Relaxed crystal structures

K2La4O4Te3 (I4/mmm), relaxed in r2SCAN:
{"group": "I4/mmm", "cell": {"a": 4.208, "c": 36.778}, "sites": [["K", "4e", 0, 0, 0.2199], ["La", "4e", 0, 0, 0.4433], ["La", "4e", 0, 0, 0.1197], ["O", "8g", 0, 0.5, 0.0882], ["Te", "2a", 0, 0, 0], ["Te", "4e", 0, 0, 0.3238]]}

La4In2O4Te3 (I4/mmm), relaxed in r2SCAN:
{"group": "I4/mmm", "cell": {"a": 4.117, "c": 38.52}, "sites": [["In", "4e", 0, 0, 0.2154], ["La", "4e", 0, 0, 0.4456], ["La", "4e", 0, 0, 0.1169], ["O", "8g", 0, 0.5, 0.0856], ["Te", "2a", 0, 0, 0], ["Te", "4e", 0, 0, 0.3285]]}

Tl2La4O4Te3 (I4/mmm), relaxed in r2SCAN:
{"group": "I4/mmm", "cell": {"a": 4.135, "c": 38.443}, "sites": [["Tl", "4e", 0, 0, 0.2159], ["La", "4e", 0, 0, 0.4455], ["La", "4e", 0, 0, 0.1166], ["O", "8g", 0, 0.5, 0.0855], ["Te", "2a", 0, 0, 0], ["Te", "4e", 0, 0, 0.3291]]}

Rb2La4O4Te3 (I4/mmm), relaxed in r2SCAN:
{"group": "I4/mmm", "cell": {"a": 4.22, "c": 37.793}, "sites": [["Rb", "4e", 0, 0, 0.2179], ["La", "4e", 0, 0, 0.4449], ["La", "4e", 0, 0, 0.1161], ["O", "8g", 0, 0.5, 0.0856], ["Te", "2a", 0, 0, 0], ["Te", "4e", 0, 0, 0.3295]]}

Cs2La4O4Te3 (I4/mmm), relaxed in r2SCAN:
{"group": "I4/mmm", "cell": {"a": 4.213, "c": 39.96}, "sites": [["Cs", "4e", 0, 0, 0.2122], ["La", "4e", 0, 0, 0.4478], ["La", "4e", 0, 0, 0.1101], ["O", "8g", 0, 0.5, 0.0811], ["Te", "2a", 0, 0, 0], ["Te", "4e", 0, 0, 0.339]]}

RbLa5O5Te3 (P4/nmm), relaxed in r2SCAN:
{"group": "P4/nmm", "origin": 1, "cell": {"a": 4.169, "c": 38.71}, "sites": [["Rb", "2c", 0, 0.5, 0.4681], ["La", "2c", 0, 0.5, 0.0304], ["La", "2c", 0, 0.5, 0.1384], ["La", "2c", 0, 0.5, 0.8008], ["La", "2c", 0, 0.5, 0.6928], ["La", "2c", 0, 0.5, 0.368], ["O", "2a", 0, 0, 0], ["O", "4f", 0, 0, 0.1688], ["O", "4f", 0, 0, 0.3376], ["Te", "2c", 0, 0.5, 0.9156], ["Te", "2c", 0, 0.5, 0.2532], ["Te", "2c", 0, 0.5, 0.5788]]}

K2La8O8Te5 (I4/mmm), relaxed in r2SCAN:
{"group": "I4/mmm", "cell": {"a": 4.172, "c": 63.125}, "sites": [["K", "4e", 0, 0, 0.2676], ["La", "4e", 0, 0, 0.4669], ["La", "4e", 0, 0, 0.0703], ["La", "4e", 0, 0, 0.1365], ["La", "4e", 0, 0, 0.3262], ["O", "8g", 0, 0.5, 0.0517], ["O", "8g", 0, 0.5, 0.1552], ["Te", "2a", 0, 0, 0], ["Te", "4e", 0, 0, 0.3966], ["Te", "4e", 0, 0, 0.2067]]}

KTlLa4O4Te3 (I4mm), relaxed in r2SCAN:
{"group": "I4mm", "cell": {"a": 4.165, "c": 37.857}, "sites": [["K", "2a", 0, 0, 0.2187], ["Tl", "2a", 0, 0, 0.7832], ["La", "2a", 0, 0, 0.5562], ["La", "2a", 0, 0, 0.1186], ["La", "2a", 0, 0, 0.8832], ["La", "2a", 0, 0, 0.4456], ["O", "4b", 0, 0.5, 0.0858], ["O", "4b", 0, 0.5, 0.4129], ["Te", "2a", 0, 0, -0.0021], ["Te", "2a", 0, 0, 0.6704], ["Te", "2a", 0, 0, 0.3251]]}

KTlLa4O4Te3 (I4mm), relaxed in PBEsol:
{"group": "I4mm", "cell": {"a": 4.114, "c": 37.23}, "sites": [["K", "2a", 0, 0, 0.2187], ["Tl", "2a", 0, 0, 0.7825], ["La", "2a", 0, 0, 0.5552], ["La", "2a", 0, 0, 0.1185], ["La", "2a", 0, 0, 0.882], ["La", "2a", 0, 0, 0.4452], ["O", "4b", 0, 0.5, 0.0854], ["O", "4b", 0, 0.5, 0.4121], ["Te", "2a", 0, 0, -0.0026], ["Te", "2a", 0, 0, 0.67], ["Te", "2a", 0, 0, 0.3243]]}

KTlLa4O4Te3 (Cmmm), relaxed in PBEsol:
{"group": "Cmmm", "cell": {"a": 37.32, "b": 5.808, "c": 5.802}, "sites": [["K", "4g", 0.2209, 0, 0], ["Tl", "4h", 0.2839, 0, 0.5], ["La", "4g", 0.4453, 0, 0], ["La", "4h", 0.055, 0, 0.5], ["La", "4g", 0.1186, 0, 0], ["La", "4h", 0.3823, 0, 0.5], ["O", "16r", 0.0865, 0.2504, 0.2494], ["Te", "2a", 0, 0, 0], ["Te", "2c", 0.5, 0, 0.5], ["Te", "4g", 0.3261, 0, 0], ["Te", "4h", 0.1715, 0, 0.5]]}

KTlLa4O4Te3 (Cmmm), relaxed in r2SCAN:
{"group": "Cmmm", "cell": {"a": 37.964, "b": 5.883, "c": 5.876}, "sites": [["K", "4g", 0.2203, 0, 0], ["Tl", "4h", 0.2845, 0, 0.5], ["La", "4g", 0.4451, 0, 0], ["La", "4h", 0.0552, 0, 0.5], ["La", "4g", 0.1179, 0, 0], ["La", "4h", 0.383, 0, 0.5], ["O", "16r", 0.0862, 0.2505, 0.2494], ["Te", "2a", 0, 0, 0], ["Te", "2c", 0.5, 0, 0.5], ["Te", "4g", 0.3262, 0, 0], ["Te", "4h", 0.1709, 0, 0.5]]}

KTlLa4O4Te3 (C2/m), relaxed in r2SCAN:
{"group": "C2/m", "cell": {"a": 38.387, "b": 4.159, "c": 8.315, "beta": 97.72}, "sites": [["K", "4i", 0.2212, 0, 0.1481], ["Tl", "4i", 0.214, 0, 0.6087], ["La", "4i", 0.5552, 0, 0.2839], ["La", "4i", 0.5547, 0, 0.7842], ["La", "4i", 0.1174, 0, 0.0716], ["La", "4i", 0.117, 0, 0.5735], ["O", "4i", 0.5864, 0, 0.0524], ["O", "4i", 0.5857, 0, 0.5544], ["O", "4i", 0.086, 0, 0.3023], ["O", "4i", 0.0861, 0, 0.8043], ["Te", "2a", 0, 0, 0], ["Te", "2c", 0, 0, 0.5], ["Te", "4i", 0.6696, 0, 0.3582], ["Te", "4i", 0.6745, 0, 0.8519]]}

KTlLa4O4Te3 (P4/mmm), relaxed in r2SCAN:
{"group": "P4/mmm", "cell": {"a": 4.176, "c": 37.312}, "sites": [["K", "2g", 0, 0, 0.455], ["Tl", "2h", 0.5, 0.5, 0.3936], ["La", "2h", 0.5, 0.5, 0.056], ["La", "2g", 0, 0, 0.1189], ["La", "2g", 0, 0, 0.2308], ["La", "2h", 0.5, 0.5, 0.2938], ["O", "4i", 0, 0.5, 0.0874], ["O", "4i", 0, 0.5, 0.2623], ["Te", "1a", 0, 0, 0], ["Te", "2h", 0.5, 0.5, 0.1749], ["Te", "2g", 0, 0, 0.3494], ["Te", "1d", 0.5, 0.5, 0.5]]}
